Relaxed structures: P4/nmm HfSiS(001) on I-42d ZnSnSb2(110)

9 cells of HfSiS(001) on 2 of ZnSnSb2(110), with [120] along [1-11]; the film is strained by +3.5% and −2.5% in the plane and +0.0% along its normal. The learned potential PET-MAD placed the film on the substrate, for up to three pairs of terminations. DFT then relaxed up to 6 Å on each side of the interface, with the rest of the substrate held and the rest of the film rigid, and the same atoms of each slab alone.

The interface (36 Hf, 36 S, 40 Sb, 36 Si, 20 Sn and 20 Zn atoms), relaxed in r2SCAN+rVV10:
188
Lattice="7.7172 0 0 2.5271 14.5356 0 0 0 50.4" pbc="T T F"
Sb 3.665 2.76 6.804
Sb 6.256 6.548 6.763
Sb 8.787 10.028 6.804
Sb 3.661 13.816 6.763
Zn 3.426 0.208 7.565
Sn 6.096 3.931 7.558
Zn 8.548 7.476 7.565
Sn 3.501 11.199 7.558
Sb 2.646 6.464 9.15
Zn 5.207 7.201 9.111
Sb 7.768 13.732 9.15
Zn 2.612 14.468 9.111
Sn 2.552 3.642 9.246
Sn 7.674 10.909 9.246
Sb 7.66 2.574 9.41
Sb 5.064 9.842 9.41
Sb 6.335 6.269 11.341
Sb 3.74 13.537 11.341
Sn 3.859 0 11.478
Zn 6.42 3.634 11.478
Sn 1.264 7.268 11.478
Zn 3.825 10.902 11.478
Sb 3.919 2.823 11.597
Sb 9.041 10.09 11.597
Sb 7.777 2.823 13.582
Sb 5.182 10.09 13.582
Sn 0 0 13.701
Zn 2.561 3.634 13.701
Sn 5.122 7.268 13.701
Zn 7.683 10.902 13.701
Sb 2.484 6.262 13.82
Sb 7.606 13.53 13.82
Sb 3.782 2.628 15.805
Sb 8.904 9.896 15.805
Zn 3.859 0 15.924
Sn 6.42 3.634 15.924
Zn 1.264 7.268 15.924
Sn 3.825 10.902 15.924
Sb 6.48 6.457 16.042
Sb 3.885 13.724 16.042
Sb 2.621 6.457 18.027
Sb 7.743 13.724 18.027
Zn 0 0 18.146
Sn 2.561 3.634 18.146
Zn 5.122 7.268 18.146
Sn 7.683 10.902 18.146
Sb 7.64 2.628 18.265
Sb 5.045 9.896 18.265
Sb 6.343 6.262 20.25
Sb 3.748 13.53 20.25
Sn 3.859 0 20.369
Zn 6.42 3.634 20.369
Sn 1.264 7.268 20.369
Zn 3.825 10.902 20.369
Sb 3.919 2.823 20.488
Sb 9.041 10.09 20.488
Sb 7.794 2.746 22.34
Sb 5.223 10.127 22.489
Zn 2.528 3.624 22.56
Sn 5.136 7.308 22.58
Zn 7.73 10.914 22.611
Sn 10.207 14.478 22.615
Sb 2.503 6.251 22.735
Sb 7.539 13.536 22.747
Sn 6.334 3.51 24.577
Sb 9.117 9.836 24.623
Sb 3.663 2.642 24.68
Zn 3.726 0.033 24.807
Sb 6.518 6.327 24.826
Zn 1.265 7.239 24.873
Sn 3.958 10.974 24.878
Sb 3.749 13.793 25.066
Sn 7.723 11.117 26.638
Zn 5.074 7.348 26.722
Zn 7.147 0.218 26.801
Sb 2.713 6.231 26.833
Sb 7.462 2.809 26.993
Sb 5.302 9.884 27.147
Sb 7.296 13.777 27.093
Sn 2.603 3.411 27.219
S 6.549 7.67 29.43
S 8.036 10.91 29.411
S 3.742 1.269 29.505
S 5.171 4.521 29.486
S 1.966 6.168 29.453
S 3.31 9.308 29.531
S 4.781 12.594 29.482
S 9.519 14.204 29.516
S 0.617 2.847 29.736
Hf 5.648 10.157 30.382
Hf 7.112 13.408 30.369
Hf 1.486 0.458 30.529
Hf 6.01 2.087 30.493
Hf 2.913 3.659 30.46
Hf 7.403 5.288 30.499
Hf 4.285 6.91 30.47
Hf 8.818 8.523 30.497
Hf 2.575 11.76 30.488
Si 5.311 0.449 32.583
Si 7.594 1.257 32.613
Si 2.168 2.073 32.623
Si 4.446 2.877 32.601
Si 6.726 3.687 32.617
Si 1.302 4.495 32.593
Si 3.573 5.301 32.589
Si 5.852 6.116 32.596
Si 8.135 6.914 32.598
Si 2.701 7.722 32.592
Si 4.988 8.536 32.573
Si 7.256 9.35 32.569
Si 1.834 10.147 32.599
Si 4.129 10.953 32.585
Si 6.414 11.763 32.552
Si 8.688 12.574 32.565
Si 3.268 13.371 32.613
Si 5.566 14.169 32.594
Hf 3.731 1.263 34.737
Hf 0.582 2.878 34.737
Hf 5.15 4.493 34.737
Hf 2.001 6.108 34.737
Hf 6.569 7.723 34.737
Hf 3.42 9.338 34.737
Hf 7.988 10.953 34.737
Hf 4.839 12.568 34.737
Hf 9.408 14.183 34.737
S 1.447 0.455 35.629
S 6.015 2.07 35.629
S 2.866 3.685 35.629
S 7.434 5.301 35.629
S 4.285 6.916 35.629
S 8.853 8.531 35.629
S 5.704 10.146 35.629
S 2.555 11.761 35.629
S 7.123 13.376 35.629
S 3.731 1.263 37.556
S 0.582 2.878 37.556
S 5.15 4.493 37.556
S 2.001 6.108 37.556
S 6.569 7.723 37.556
S 3.42 9.338 37.556
S 7.988 10.954 37.556
S 4.839 12.569 37.556
S 9.407 14.184 37.556
Hf 1.447 0.455 38.449
Hf 6.015 2.07 38.449
Hf 2.866 3.685 38.449
Hf 7.434 5.3 38.449
Hf 4.285 6.915 38.449
Hf 8.853 8.53 38.449
Hf 5.704 10.146 38.449
Hf 2.555 11.761 38.449
Hf 7.123 13.376 38.449
Si 5.305 0.456 40.572
Si 7.589 1.264 40.572
Si 2.156 2.071 40.572
Si 4.44 2.88 40.572
Si 6.724 3.687 40.572
Si 1.291 4.495 40.572
Si 3.575 5.302 40.572
Si 5.859 6.11 40.572
Si 8.143 6.917 40.572
Si 2.71 7.725 40.572
Si 4.994 8.532 40.572
Si 7.278 9.34 40.572
Si 1.845 10.147 40.572
Si 4.129 10.955 40.572
Si 6.413 11.762 40.572
Si 8.698 12.57 40.572
Si 3.264 13.377 40.572
Si 5.548 14.185 40.572
Hf 3.731 1.264 42.686
Hf 0.582 2.879 42.686
Hf 5.15 4.494 42.686
Hf 2.001 6.109 42.686
Hf 6.569 7.724 42.686
Hf 3.42 9.339 42.686
Hf 7.988 10.954 42.686
Hf 4.839 12.569 42.686
Hf 9.407 14.184 42.686
S 1.446 0.457 43.665
S 6.014 2.072 43.665
S 2.865 3.687 43.665
S 7.433 5.302 43.665
S 4.284 6.917 43.665
S 8.852 8.533 43.665
S 5.703 10.148 43.665
S 2.554 11.763 43.665
S 7.122 13.378 43.665

The strained slab of P4/nmm HfSiS(001) alone (36 Hf, 36 S and 36 Si atoms), relaxed in r2SCAN+rVV10:
108
Lattice="7.7172 0 0 2.5271 14.5356 0 0 0 28" pbc="T T F"
S 3.717 1.265 6.883
S 0.568 2.88 6.883
S 5.136 4.495 6.883
S 1.987 6.11 6.883
S 6.555 7.725 6.883
S 3.406 9.34 6.883
S 7.974 10.955 6.883
S 4.825 12.57 6.883
S 9.393 14.185 6.883
Hf 1.433 0.457 7.878
Hf 6.001 2.072 7.878
Hf 2.852 3.687 7.878
Hf 7.42 5.302 7.878
Hf 4.271 6.917 7.878
Hf 8.839 8.532 7.878
Hf 5.69 10.147 7.878
Hf 2.541 11.762 7.878
Hf 7.109 13.377 7.878
Si 5.291 0.457 10.001
Si 7.575 1.264 9.998
Si 2.142 2.072 10.001
Si 4.426 2.879 9.998
Si 6.71 3.687 10.001
Si 1.277 4.494 9.998
Si 3.561 5.302 10.001
Si 5.845 6.109 9.998
Si 8.129 6.917 10.001
Si 2.696 7.724 9.998
Si 4.98 8.532 10.001
Si 7.264 9.34 9.998
Si 1.831 10.147 10.001
Si 4.115 10.955 9.998
Si 6.399 11.762 10.001
Si 8.683 12.57 9.998
Si 3.25 13.377 10.001
Si 5.534 14.185 9.998
Hf 3.717 1.264 12.144
Hf 0.568 2.879 12.144
Hf 5.136 4.494 12.144
Hf 1.987 6.109 12.144
Hf 6.555 7.724 12.144
Hf 3.406 9.339 12.144
Hf 7.974 10.954 12.144
Hf 4.825 12.569 12.144
Hf 9.393 14.184 12.144
S 1.433 0.456 13.036
S 6.001 2.071 13.036
S 2.852 3.686 13.036
S 7.42 5.302 13.036
S 4.271 6.917 13.036
S 8.839 8.532 13.036
S 5.69 10.147 13.036
S 2.541 11.762 13.036
S 7.109 13.377 13.036
S 3.716 1.264 14.963
S 0.568 2.879 14.963
S 5.136 4.494 14.963
S 1.986 6.109 14.963
S 6.555 7.724 14.963
S 3.406 9.339 14.963
S 7.974 10.955 14.963
S 4.825 12.57 14.963
S 9.393 14.185 14.963
Hf 1.433 0.456 15.857
Hf 6.001 2.071 15.857
Hf 2.852 3.686 15.857
Hf 7.42 5.301 15.857
Hf 4.271 6.917 15.857
Hf 8.839 8.532 15.857
Hf 5.69 10.147 15.857
Hf 2.541 11.762 15.857
Hf 7.109 13.377 15.857
Si 5.29 0.458 17.98
Si 7.575 1.266 17.979
Si 2.142 2.073 17.98
Si 4.426 2.881 17.979
Si 6.71 3.688 17.98
Si 1.277 4.496 17.979
Si 3.561 5.303 17.98
Si 5.845 6.111 17.979
Si 8.129 6.918 17.98
Si 2.696 7.726 17.979
Si 4.98 8.533 17.98
Si 7.264 9.341 17.979
Si 1.831 10.148 17.98
Si 4.115 10.956 17.979
Si 6.399 11.763 17.98
Si 8.683 12.571 17.979
Si 3.25 13.378 17.98
Si 5.534 14.186 17.979
Hf 3.716 1.265 20.093
Hf 0.567 2.88 20.093
Hf 5.135 4.495 20.093
Hf 1.986 6.11 20.093
Hf 6.554 7.725 20.093
Hf 3.405 9.34 20.093
Hf 7.973 10.956 20.093
Hf 4.824 12.57 20.093
Hf 9.393 14.186 20.093
S 1.431 0.458 21.072
S 5.999 2.073 21.072
S 2.85 3.688 21.072
S 7.418 5.303 21.072
S 4.269 6.918 21.072
S 8.837 8.534 21.072
S 5.688 10.149 21.072
S 2.539 11.764 21.072
S 7.107 13.379 21.072
